Relaxed surfaces of ZnNNi3 (Pm-3m)

Miller indices refer to the conventional cell with roughly a = 3.7 Å. A slab's termination, or an adsorbate's site, needn't be the most stable one. Unless it was free, the lattice is the bulk crystal's, which may come from another functional.

A (100) slab (4 N, 12 Ni and 4 Zn atoms), relaxed in r2SCAN with the first 10 atoms held:
20
Lattice="3.7247 0 0 0 3.7247 0 0 0 27.0165" pbc="T T F"
Ni 1.862 0 10.715
Ni 0 1.862 10.715
N 1.862 1.862 10.715
Zn 0 0 12.577
Ni 1.862 1.862 12.577
Ni 1.862 0 14.439
Ni 0 1.862 14.439
N 1.862 1.862 14.439
Zn 0 0 16.302
Ni 1.862 1.862 16.302
N 1.862 1.862 6.949
Ni 1.862 0 7.102
Ni 0 1.862 7.102
Ni 1.862 1.862 8.847
Zn 0 0 8.857
Ni 1.862 0 18.151
Ni 0 1.862 18.151
N 1.862 1.862 18.178
Zn 0 0 20.014
Ni 1.862 1.862 19.975

A (111) slab (12 N, 36 Ni and 12 Zn atoms), relaxed in r2SCAN:
60
Lattice="5.2675 0 0 0 9.1236 0 0 0 26.8828" pbc="T T F"
N 0 9.068 7.29
Ni 1.216 0.945 8.027
Ni 4.051 0.945 8.027
Zn 0 3.187 8.002
Ni 0 7.51 8.004
Zn 2.634 7.439 8.11
Ni 2.634 3.184 8.197
Ni 1.413 5.249 8.242
Ni 3.854 5.249 8.242
N 2.634 1.564 9.047
N 0 6.034 9.103
Ni 2.634 0.008 10.146
Zn 0 9.121 10.192
Ni 1.323 2.21 10.265
Ni 3.945 2.21 10.265
Zn 2.634 4.547 10.275
Ni 0 4.608 10.327
Ni 1.262 6.877 10.262
Ni 4.006 6.877 10.262
N 0 3.03 11.289
N 2.634 7.621 11.261
Ni 2.634 6.082 12.348
Ni 1.303 8.36 12.335
Ni 3.964 8.36 12.335
Ni 0 1.508 12.359
Zn 2.634 1.514 12.366
Ni 1.312 3.813 12.378
Ni 3.955 3.813 12.378
Zn 0 6.088 12.41
N 2.634 4.573 13.448
N 0 9.112 13.435
Ni 1.322 0.749 14.505
Ni 3.946 0.749 14.505
Zn 0 3.048 14.517
Ni 2.634 3.053 14.524
Ni 1.331 5.326 14.548
Ni 3.937 5.326 14.548
Ni 0 7.603 14.535
Zn 2.634 7.598 14.473
N 2.634 1.532 15.594
N 0 6.064 15.621
Zn 0 0.015 16.608
Ni 1.311 2.352 16.618
Ni 3.956 2.352 16.618
Ni 1.372 6.809 16.621
Ni 3.896 6.809 16.621
Ni 2.634 9.078 16.555
Ni 0 4.553 16.737
Zn 2.634 4.564 16.691
N 0 2.998 17.836
N 2.634 7.651 17.78
Ni 1.221 8.436 18.64
Ni 4.047 8.436 18.64
Ni 0 1.377 18.686
Zn 0 6.246 18.773
Zn 2.634 1.375 18.88
Ni 1.417 3.616 18.855
Ni 3.85 3.616 18.855
Ni 2.634 6.176 18.879
N 2.634 4.617 19.592

A (310) slab (18 N, 54 Ni and 18 Zn atoms), relaxed in r2SCAN:
90
Lattice="7.4494 0 0 0 11.7786 0 0 0 24.5807" pbc="T T F"
Ni 5.587 4.078 7.408
Ni 1.862 9.168 7.375
N 5.587 2.291 7.54
Zn 3.886 7.891 7.5
Zn 7.288 7.891 7.5
N 1.862 2.205 7.585
Ni 0.039 2.297 7.732
Ni 3.686 2.297 7.732
Ni 5.587 0.57 8.226
Ni 1.862 6.786 8.227
Ni 1.862 0.575 8.342
Ni 5.587 6.376 8.273
Zn 0.111 4.839 8.534
Zn 3.614 4.839 8.534
N 1.862 10.493 8.627
N 5.587 10.578 8.681
Ni 3.73 10.559 8.753
Ni 7.444 10.559 8.753
Ni 5.587 8.805 9.146
Ni 1.862 3.036 9.213
Ni 5.587 2.71 9.403
Ni 1.862 8.914 9.708
Zn 0.005 1.109 9.959
Zn 3.719 1.109 9.959
N 1.862 7.096 10.007
N 5.587 7.108 9.965
Ni 3.737 7.088 10.061
Ni 7.437 7.088 10.061
Ni 1.862 5.281 10.319
Ni 5.587 11.141 10.483
Ni 1.862 11.188 10.538
Ni 5.587 5.344 10.605
Ni 0.008 3.517 11.03
N 1.862 3.543 11.031
Ni 3.717 3.517 11.03
N 5.587 3.543 11.032
Zn 3.781 9.435 11.174
Zn 7.393 9.435 11.174
Ni 1.862 1.766 11.662
Ni 5.587 1.772 11.725
Ni 1.862 7.61 11.797
Ni 5.587 7.645 11.782
Ni 0 0 12.29
N 1.862 0.009 12.295
Ni 3.725 0 12.29
Zn 0 5.889 12.29
Zn 3.725 5.889 12.29
N 5.587 11.769 12.286
Ni 1.862 4.133 12.798
Ni 5.587 4.168 12.784
Ni 1.862 10.006 12.856
Ni 5.587 10.013 12.919
Zn 0.057 2.344 13.406
Zn 3.668 2.344 13.406
N 1.862 8.235 13.549
N 5.587 8.236 13.55
Ni 3.733 8.262 13.55
Ni 7.441 8.262 13.55
Ni 5.587 0.591 14.043
Ni 1.862 6.435 13.975
Ni 1.862 0.638 14.098
Ni 5.587 6.498 14.262
Ni 0.012 4.69 14.52
Ni 3.713 4.69 14.52
N 1.862 4.67 14.616
N 5.587 4.683 14.574
Zn 3.73 10.67 14.622
Zn 7.444 10.67 14.622
Ni 5.587 2.864 14.873
Ni 1.862 9.069 15.178
Ni 1.862 2.974 15.435
Ni 5.587 8.742 15.368
Ni 0.005 1.22 15.828
Ni 3.719 1.22 15.828
N 1.862 1.201 15.9
N 5.587 1.285 15.954
Zn 3.836 6.939 16.047
Zn 7.338 6.939 16.047
Ni 5.587 11.203 16.239
Ni 1.862 5.402 16.308
Ni 5.587 4.992 16.354
Ni 1.862 11.208 16.355
Ni 3.763 9.482 16.849
Ni 7.411 9.482 16.849
N 1.862 9.488 17.041
N 5.587 9.573 16.996
Zn 0.161 3.888 17.08
Zn 3.563 3.888 17.08
Ni 5.587 2.61 17.206
Ni 1.862 7.7 17.173

A (110) slab (12 N, 36 Ni and 12 Zn atoms), relaxed in r2SCAN:
60
Lattice="5.2675 0 0 0 7.4494 0 0 0 29.7826" pbc="T T F"
Ni 1.197 5.587 7.233
Ni 4.071 5.587 7.233
Ni 2.634 0.059 8.348
N 2.634 1.862 8.346
Zn 0 3.747 8.283
Ni 2.634 3.666 8.348
N 2.634 5.587 8.278
Zn 0 7.427 8.283
Ni 1.246 1.862 9.489
Ni 4.021 1.862 9.489
Ni 1.413 5.587 9.75
Ni 3.855 5.587 9.75
Ni 0 0.012 10.94
N 0 1.862 10.92
Ni 0 3.713 10.94
N 0 5.587 10.928
Zn 2.634 0.048 10.957
Zn 2.634 3.677 10.957
Ni 1.297 1.862 12.27
Ni 3.97 1.862 12.27
Ni 1.324 5.587 12.254
Ni 3.944 5.587 12.254
Zn 0 0 13.574
Ni 2.634 0.004 13.574
N 2.634 1.862 13.568
Zn 0 3.725 13.574
Ni 2.634 3.721 13.574
N 2.634 5.587 13.579
Ni 1.325 1.862 14.906
Ni 3.942 1.862 14.906
Ni 1.309 5.587 14.877
Ni 3.959 5.587 14.877
Zn 2.634 0 16.208
N 0 1.862 16.203
Ni 0 3.728 16.209
Zn 2.634 3.724 16.208
N 0 5.587 16.215
Ni 0 7.446 16.209
Ni 1.31 1.862 17.529
Ni 3.958 1.862 17.529
Ni 1.336 5.587 17.513
Ni 3.931 5.587 17.513
Ni 2.634 3.737 18.843
Zn 0 3.772 18.825
Zn 0 7.402 18.825
Ni 2.634 7.438 18.843
N 2.634 1.862 18.855
N 2.634 5.587 18.862
Ni 1.221 1.862 20.032
Ni 4.047 1.862 20.032
Ni 1.388 5.587 20.293
Ni 3.88 5.587 20.293
Ni 0 3.783 21.435
N 0 5.587 21.437
Ni 0 7.391 21.435
Zn 2.634 0.022 21.5
N 0 1.862 21.505
Zn 2.634 3.703 21.5
Ni 1.437 1.862 22.549
Ni 3.83 1.862 22.549

A (100) slab (16 N, 48 Ni and 16 Zn atoms), relaxed in r2SCAN:
80
Lattice="3.7247 0 0 0 14.8988 0 0 0 28.8788" pbc="T T F"
Zn 0 11.475 6.421
Ni 1.862 10.184 7.102
Zn 0 14.396 7.06
Ni 1.862 12.726 7.207
Ni 1.862 0.028 8.625
N 1.862 5.571 8.748
N 1.862 9.3 8.705
Ni 0 1.831 8.804
N 1.862 1.882 8.76
Ni 1.862 3.719 8.927
Ni 0 5.564 8.927
Ni 1.862 7.426 8.88
Ni 0 9.313 8.852
N 1.862 13.046 8.994
Ni 0 13.028 9.107
Ni 1.862 11.188 9.23
Ni 1.862 1.796 10.644
Ni 1.862 5.579 10.643
Zn 0 0.038 10.739
Zn 0 3.678 10.657
Zn 0 7.448 10.651
Ni 1.862 9.243 10.702
Zn 0 11.131 10.846
Ni 1.862 13.106 10.834
N 1.862 1.851 12.547
Ni 1.862 3.705 12.509
Ni 0 5.561 12.483
N 1.862 5.566 12.509
Ni 1.862 7.43 12.506
Ni 1.862 0.001 12.62
Ni 0 1.872 12.56
Ni 0 9.286 12.594
N 1.862 9.288 12.572
Ni 1.862 11.154 12.634
Ni 0 13.023 12.656
N 1.862 13.031 12.677
Ni 1.862 1.841 14.428
Zn 0 3.707 14.39
Ni 1.862 5.589 14.362
Zn 0 7.441 14.401
Ni 1.862 9.29 14.451
Zn 0 11.156 14.489
Ni 1.862 13.039 14.517
Zn 0 14.891 14.478
Ni 1.862 3.704 16.244
Ni 0 5.573 16.222
N 1.862 5.581 16.202
Ni 0 1.837 16.284
N 1.862 1.838 16.307
Ni 1.862 7.45 16.259
Ni 0 9.321 16.319
N 1.862 9.301 16.332
Ni 1.862 11.154 16.37
Ni 0 13.011 16.396
N 1.862 13.016 16.37
Ni 1.862 14.88 16.373
Zn 0 3.682 18.033
Ni 1.862 5.657 18.044
Zn 0 7.487 18.14
Zn 0 -0.001 18.228
Ni 1.862 1.794 18.177
Ni 1.862 9.245 18.234
Zn 0 11.127 18.222
Ni 1.862 13.028 18.235
Ni 1.862 3.739 19.649
Ni 0 5.579 19.772
N 1.862 5.597 19.884
Ni 0 1.863 20.027
Ni 1.862 11.168 19.952
Ni 0 13.014 19.952
Ni 1.862 14.876 19.999
Ni 0 9.281 20.075
N 1.862 9.331 20.119
N 1.862 13.02 20.131
N 1.862 1.851 20.174
Ni 1.862 7.478 20.254
Ni 1.862 5.277 21.672
Ni 1.862 2.734 21.776
Zn 0 6.946 21.819
Zn 0 4.025 22.458
